Relaxed structures: I4/mcm Ta2Si(101) on Fm-3m Cu(111)

3 cells of Ta2Si(101) on 14 of Cu(111), with [11-1] along [10-1]; the film is strained by +4.8% and +0.4% in the plane and −1.6% along its normal. The learned potential PET-MAD placed the film on the substrate, for up to three pairs of terminations. DFT then relaxed up to 6 Å on each side of the interface, with the rest of the substrate held and the rest of the film rigid, and the same atoms of each slab alone.

The interface (84 Cu, 18 Si and 36 Ta atoms), relaxed in r2SCAN+rVV10:
138
Lattice="-5.0479 0 0 1.262 -15.3005 0 0 0 35.84" pbc="T T F"
Cu -2.523 -14.577 6.868
Cu 0.001 -14.577 6.868
Cu -3.785 -12.391 6.868
Cu -1.261 -12.391 6.868
Cu -2.523 -10.205 6.868
Cu 0.001 -10.205 6.868
Cu -3.785 -8.019 6.868
Cu -1.261 -8.019 6.868
Cu -2.523 -5.834 6.868
Cu 0.001 -5.834 6.868
Cu -3.785 -3.648 6.868
Cu -1.261 -3.648 6.868
Cu -2.523 -1.462 6.868
Cu 0.001 -1.462 6.868
Cu -3.786 -13.849 8.896
Cu -1.262 -13.849 8.896
Cu -2.524 -11.663 8.896
Cu 0 -11.663 8.896
Cu -3.786 -9.477 8.896
Cu -1.262 -9.477 8.896
Cu -2.524 -7.291 8.896
Cu 0 -7.291 8.896
Cu -3.786 -5.105 8.896
Cu -1.262 -5.105 8.896
Cu -2.524 -2.92 8.896
Cu 0 -2.92 8.896
Cu -3.786 -0.734 8.896
Cu -1.262 -0.734 8.896
Cu -3.781 -15.298 10.928
Cu -1.257 -15.298 10.928
Cu -2.519 -13.113 10.928
Cu 0.005 -13.113 10.928
Cu -3.781 -10.927 10.928
Cu -1.257 -10.927 10.928
Cu -2.519 -8.741 10.928
Cu 0.005 -8.741 10.928
Cu -3.781 -6.555 10.928
Cu -1.257 -6.555 10.928
Cu -2.519 -4.369 10.928
Cu 0.005 -4.369 10.928
Cu -3.781 -2.184 10.928
Cu -1.257 -2.184 10.928
Cu -0.002 -14.588 12.916
Cu -1.27 -12.395 12.948
Cu -2.531 -10.167 12.922
Cu -2.531 -14.605 12.957
Cu -3.807 -12.388 12.953
Cu -0.015 -10.21 12.956
Cu -3.767 -7.996 13.001
Cu -1.222 -7.993 12.983
Cu -2.47 -5.824 12.984
Cu 0.057 -5.825 13.005
Cu -3.77 -3.649 13.033
Cu -1.254 -3.63 13.014
Cu -2.554 -1.478 13.012
Cu -0.008 -1.481 13.019
Cu -3.819 -13.856 14.942
Cu -1.246 -13.896 14.922
Cu -2.567 -11.593 14.89
Cu -3.86 -9.511 14.978
Cu -1.3 -9.465 14.974
Cu -2.494 -7.301 15.034
Cu -1.123 -5.112 15.043
Cu -1.334 -0.677 14.981
Cu -0.048 -11.705 15.053
Cu -3.619 -5.134 15.088
Cu 0.054 -2.974 15.13
Cu 0.062 -7.278 15.155
Cu -2.507 -2.877 15.171
Cu -3.888 -0.743 15.177
Cu -2.445 -13.044 16.7
Cu -1.344 -10.908 16.985
Cu -2.723 -8.827 16.973
Cu -0.951 -1.813 16.971
Cu -3.84 -11.09 17.136
Cu -0.12 -8.874 17.084
Cu -1.416 -6.553 17.068
Cu -1.473 -15.203 17.201
Cu 0.988 -14.83 17.201
Cu -4.443 -4.406 17.217
Cu -1.93 -4.2 17.155
Cu -0.387 -12.837 18.13
Cu -3.975 -7.029 18.103
Cu -3.113 -2.321 18.129
Ta -2.981 -13.121 19.107
Ta -1.616 -8.033 19.148
Si -0.45 -5.56 19.136
Ta -0.561 -2.919 19.154
Si -4.218 -0.512 19.167
Si -1.669 -10.725 19.253
Ta -4.179 -9.903 19.586
Ta -2.972 -4.84 19.646
Ta -0.416 -15.106 19.685
Ta -0.404 -12.42 20.869
Ta -4.185 -7.297 20.857
Ta -2.93 -2.213 20.893
Si -2.922 -11.64 21.214
Si -1.646 -6.542 21.226
Si -0.38 -1.463 21.249
Ta -2.898 -14.4 21.524
Ta -0.372 -4.196 21.534
Ta -1.631 -9.295 21.558
Ta -0.43 -15.107 22.805
Ta -4.209 -9.998 22.804
Ta -2.951 -4.9 22.807
Si 0.857 -12.71 23.126
Si -2.934 -7.604 23.127
Si -1.665 -2.515 23.14
Ta -1.669 -12.013 23.496
Ta -0.408 -6.91 23.506
Ta -4.191 -1.808 23.512
Ta -2.907 -14.457 24.685
Ta -1.645 -9.356 24.685
Ta -0.383 -4.256 24.685
Si -0.376 -13.729 25.069
Si -4.162 -8.629 25.069
Si -2.9 -3.528 25.069
Ta 0.93 -11.334 25.409
Ta -2.856 -6.234 25.409
Ta -1.594 -1.134 25.409
Ta -1.672 -12.036 26.624
Ta -0.41 -6.936 26.624
Ta -4.196 -1.835 26.624
Si -1.665 -14.788 26.954
Si -0.403 -9.688 26.954
Si -4.189 -4.587 26.954
Ta 0.887 -14.013 27.36
Ta -2.899 -8.913 27.36
Ta -1.637 -3.813 27.36
Ta -4.079 -11.407 28.387
Ta -2.817 -6.306 28.387
Ta -1.555 -1.206 28.387
Ta -1.539 -13.235 28.983
Si -1.554 -10.613 29.047
Ta -0.277 -8.135 28.983
Si -0.291 -5.512 29.047
Ta -4.063 -3.035 28.983
Si -4.077 -0.412 29.047

The strained slab of I4/mcm Ta2Si(101) alone (18 Si and 36 Ta atoms), relaxed in r2SCAN+rVV10:
54
Lattice="-5.0479 0 0 1.262 -15.3005 0 0 0 23.04" pbc="T T F"
Ta -2.828 -13.202 6.618
Si -1.712 -10.729 6.55
Ta -1.566 -8.102 6.618
Si -0.45 -5.629 6.551
Ta -0.304 -3.002 6.618
Si -4.236 -0.529 6.55
Ta -0.464 -15.049 7.232
Ta 0.798 -9.949 7.232
Ta -2.988 -4.849 7.232
Ta -0.395 -12.437 8.213
Ta -4.181 -7.337 8.213
Ta -2.919 -2.237 8.213
Si -2.894 -11.684 8.646
Si -1.632 -6.584 8.646
Si -0.37 -1.483 8.646
Ta -2.893 -14.414 8.976
Ta -1.631 -9.314 8.976
Ta -0.369 -4.214 8.976
Ta -0.421 -15.124 10.223
Ta -4.206 -10.024 10.223
Ta -2.944 -4.924 10.223
Si 0.846 -12.721 10.535
Si -2.94 -7.621 10.535
Si -1.678 -2.521 10.535
Ta -1.672 -12.021 10.922
Ta -0.41 -6.921 10.922
Ta -4.196 -1.821 10.922
Ta -2.903 -14.467 12.104
Ta -1.641 -9.367 12.104
Ta -0.379 -4.267 12.104
Si -0.372 -13.74 12.489
Si -4.158 -8.639 12.489
Si -2.896 -3.539 12.489
Ta 0.934 -11.345 12.828
Ta -2.852 -6.245 12.828
Ta -1.59 -1.144 12.828
Ta -1.668 -12.047 14.044
Ta -0.406 -6.946 14.044
Ta -4.192 -1.846 14.044
Si -1.661 -14.799 14.374
Si -0.399 -9.698 14.374
Si -4.185 -4.598 14.374
Ta 0.891 -14.024 14.779
Ta -2.895 -8.924 14.779
Ta -1.633 -3.824 14.779
Ta -4.075 -11.417 15.807
Ta -2.813 -6.317 15.807
Ta -1.551 -1.217 15.807
Ta -1.535 -13.246 16.402
Ta -0.273 -8.146 16.402
Ta -4.059 -3.045 16.402
Si -1.55 -10.623 16.467
Si -0.287 -5.523 16.467
Si -4.073 -0.423 16.467
